Relaxed surfaces of AlFe3Si2 (P-3m1)

Miller indices refer to the conventional cell with roughly a = 3.9 Å, c = 4.8 Å. A slab's termination, or an adsorbate's site, needn't be the most stable one. Unless it was free, the lattice is the bulk crystal's, which may come from another functional.

A (10-12) slab (5 Al, 15 Fe and 10 Si atoms), relaxed in RPBE:
30
Lattice="3.9591 0 0 0 8.4128 0 0 0 22.1945" pbc="T T F"
Al 0 2.86 6.924
Fe 1.98 1.38 7.13
Si 0 5.62 7.085
Fe 1.98 7.003 7.144
Si 0 0.046 7.156
Fe 1.98 4.339 7.212
Si 1.98 2.81 9.02
Al 1.98 0.034 9.11
Fe 0 4.215 9.131
Fe 0 7.011 9.094
Fe 0 1.493 9.171
Si 1.98 5.672 9.162
Si 0 0.017 11.048
Fe 1.98 4.202 11.043
Fe 1.98 1.44 11.097
Si 0 2.862 11.147
Al 0 5.646 11.097
Fe 1.98 7.091 11.151
Fe 0 1.387 13.023
Si 1.98 5.621 13.033
Al 1.98 2.846 13.084
Fe 0 4.282 13.1
Fe 0 7.078 13.063
Si 1.98 0.07 13.174
Si 0 2.834 15.038
Fe 1.98 6.954 14.982
Fe 1.98 1.5 15.065
Fe 1.98 4.29 15.05
Si 0 5.673 15.11
Al 0 0.02 15.271

A (10-12) slab with O added as an adsorbate (10 Al, 30 Fe, 1 O and 20 Si atoms), relaxed in RPBE with the first 36 atoms held:
61
Lattice="7.9182 0 0 0 8.4128 0 0 0 22.1945" pbc="T T F"
Al 0 2.86 5.674
Al 3.959 2.86 5.674
Si 0 5.62 5.835
Si 3.959 5.62 5.835
Si 0 0.046 5.906
Si 3.959 0.046 5.906
Fe 1.98 1.38 5.88
Fe 5.939 1.38 5.88
Fe 1.98 7.003 5.894
Fe 5.939 7.003 5.894
Fe 1.98 4.339 5.962
Fe 5.939 4.339 5.962
Si 1.98 2.81 7.77
Si 5.939 2.81 7.77
Fe 0 7.011 7.844
Fe 3.959 7.011 7.844
Al 1.98 0.034 7.86
Al 5.939 0.034 7.86
Fe 0 1.493 7.921
Fe 3.959 1.493 7.921
Fe 0 4.215 7.881
Fe 3.959 4.215 7.881
Si 1.98 5.672 7.912
Si 5.939 5.672 7.912
Si 0 0.017 9.798
Si 3.959 0.017 9.798
Fe 1.98 1.44 9.847
Fe 5.939 1.44 9.847
Fe 1.98 4.202 9.793
Fe 5.939 4.202 9.793
Al 0 5.646 9.847
Al 3.959 5.646 9.847
Si 0 2.862 9.897
Si 3.959 2.862 9.897
Fe 1.98 7.091 9.901
Fe 5.939 7.091 9.901
Fe 0.001 1.396 11.776
Fe 3.954 1.375 11.815
Al 1.984 2.837 11.842
Al 5.935 2.859 11.809
Fe 0.008 4.279 11.849
Si 1.979 5.625 11.788
Si 5.94 5.607 11.752
Fe 0.014 7.069 11.82
Si 1.966 0.068 11.863
Si 5.94 0.069 11.912
Fe 3.953 4.282 11.859
Fe 3.94 7.088 11.854
Fe 5.939 6.854 13.697
Fe 5.947 1.597 13.79
Si 0.023 2.841 13.779
Si 3.944 2.844 13.803
Fe 1.982 4.298 13.789
Fe 5.951 4.287 13.805
Fe 1.938 7.074 13.823
Al 7.753 0.021 13.93
Fe 1.922 1.394 13.868
Si 0.032 5.675 13.852
Si 3.937 5.662 13.866
Al 4.191 0.026 14.126
O 2.622 0.014 14.996

A (10-12) slab with O added as an adsorbate (10 Al, 30 Fe, 1 O and 20 Si atoms), relaxed in RPBE with the first 36 atoms held:
61
Lattice="7.9182 0 0 0 8.4128 0 0 0 22.1945" pbc="T T F"
Al 0 2.86 5.674
Al 3.959 2.86 5.674
Si 0 5.62 5.835
Si 3.959 5.62 5.835
Si 0 0.046 5.906
Si 3.959 0.046 5.906
Fe 1.98 1.38 5.88
Fe 5.939 1.38 5.88
Fe 1.98 7.003 5.894
Fe 5.939 7.003 5.894
Fe 1.98 4.339 5.962
Fe 5.939 4.339 5.962
Si 1.98 2.81 7.77
Si 5.939 2.81 7.77
Fe 0 7.011 7.844
Fe 3.959 7.011 7.844
Al 1.98 0.034 7.86
Al 5.939 0.034 7.86
Fe 0 1.493 7.921
Fe 3.959 1.493 7.921
Fe 0 4.215 7.881
Fe 3.959 4.215 7.881
Si 1.98 5.672 7.912
Si 5.939 5.672 7.912
Si 0 0.017 9.798
Si 3.959 0.017 9.798
Fe 1.98 1.44 9.847
Fe 5.939 1.44 9.847
Fe 1.98 4.202 9.793
Fe 5.939 4.202 9.793
Al 0 5.646 9.847
Al 3.959 5.646 9.847
Si 0 2.862 9.897
Si 3.959 2.862 9.897
Fe 1.98 7.091 9.901
Fe 5.939 7.091 9.901
Fe 0.008 1.412 11.815
Fe 3.949 1.381 11.772
Al 1.989 2.848 11.825
Al 5.926 2.844 11.814
Fe 3.952 4.292 11.845
Si 1.979 5.623 11.771
Si 5.941 5.628 11.777
Fe 0.003 7.079 11.815
Fe 3.958 7.078 11.81
Si 1.978 0.073 11.928
Si 5.943 0.065 11.893
Fe 0.013 4.265 11.895
Si 4.066 2.83 13.718
Fe 1.979 6.93 13.723
Fe 5.937 6.982 13.736
Fe 5.914 1.424 13.795
Si 7.698 2.834 13.825
Fe 2.06 4.267 13.849
Fe 5.917 4.334 13.776
Si 7.905 5.685 13.849
Fe 2.054 1.56 13.864
Si 3.971 5.697 13.859
Al 0.025 0.021 14.008
Al 3.935 8.411 14.018
O 1.122 2.918 14.892

A (11-20) slab (5 Al, 15 Fe and 10 Si atoms), relaxed in RPBE:
30
Lattice="4.8735 0 0 0 6.8574 0 0 0 22.0582" pbc="T T F"
Al 0 3.429 6.858
Fe 3.966 1.103 7.067
Si 1.539 1.186 7.068
Si 3.334 5.672 7.068
Fe 0.907 5.754 7.067
Fe 2.437 3.429 7.162
Al 0 0 9.035
Si 3.311 2.269 9.034
Si 1.562 4.588 9.034
Fe 2.437 0 9.096
Fe 0.86 2.302 9.063
Fe 4.013 4.555 9.063
Fe 3.993 1.143 11.029
Si 1.557 1.154 11.029
Al 0 3.429 11.029
Fe 2.437 3.429 11.029
Fe 0.881 5.714 11.029
Si 3.316 5.703 11.029
Al 0 0 13.024
Fe 2.437 0 12.962
Fe 0.86 2.302 12.995
Si 3.311 2.269 13.024
Si 1.562 4.588 13.024
Fe 4.013 4.555 12.995
Fe 2.437 3.429 14.896
Fe 3.966 1.103 14.991
Si 1.539 1.186 14.991
Si 3.334 5.672 14.991
Fe 0.907 5.754 14.991
Al 0 3.429 15.2

A (11-20) slab with O added as an adsorbate (10 Al, 30 Fe, 1 O and 20 Si atoms), relaxed in RPBE with the first 36 atoms held:
61
Lattice="4.8735 6.8574 0 -4.8735 6.8574 0 0 0 22.0582" pbc="T T F"
Al 0 3.429 5.608
Al 0 10.286 5.608
Si -1.539 5.672 5.818
Si 3.334 5.672 5.818
Fe -3.966 5.754 5.817
Fe 0.907 5.754 5.817
Si -3.334 8.043 5.818
Fe -0.907 7.96 5.817
Si 1.539 8.043 5.818
Fe 3.966 7.96 5.817
Fe -2.437 3.429 5.912
Fe 2.437 3.429 5.912
Al 0 0 7.785
Si -1.562 2.269 7.784
Fe 0.86 2.302 7.813
Fe -0.86 4.555 7.813
Si 1.562 4.588 7.784
Fe -2.437 6.857 7.846
Al 0 6.857 7.785
Fe 2.437 6.857 7.846
Si -1.562 9.126 7.784
Fe 0.86 9.16 7.813
Fe -0.86 11.412 7.813
Si 1.562 11.446 7.784
Fe -2.437 3.429 9.779
Al 0 3.429 9.779
Fe 2.437 3.429 9.779
Fe -3.993 5.714 9.779
Si -1.557 5.703 9.779
Fe 0.881 5.714 9.779
Si 3.316 5.703 9.779
Si -3.316 8.012 9.779
Fe -0.881 8 9.779
Si 1.557 8.012 9.779
Fe 3.993 8 9.779
Al 0 10.286 9.779
Fe 0.863 2.314 11.744
Fe -0.852 4.559 11.742
Fe -2.435 6.863 11.717
Fe 2.43 6.852 11.714
Si -1.579 9.12 11.745
Si -1.563 2.266 11.754
Si 1.564 4.588 11.776
Al 4.859 6.848 11.756
Al -0.004 6.862 11.777
Fe 0.84 9.169 11.774
Fe -0.867 11.384 11.791
Si 1.575 11.449 11.771
Fe -2.381 3.408 13.632
Si -1.564 5.667 13.723
Si 3.326 5.695 13.737
Fe -3.974 5.771 13.725
Fe 0.904 5.756 13.738
Si -3.418 7.994 13.671
Si 1.564 8.032 13.726
Fe 3.964 7.971 13.731
Fe -2.416 10.192 13.723
Fe -0.976 7.972 13.794
Al 0.028 3.423 13.942
Al 0.167 10.382 14.049
O -1.113 9.508 14.938
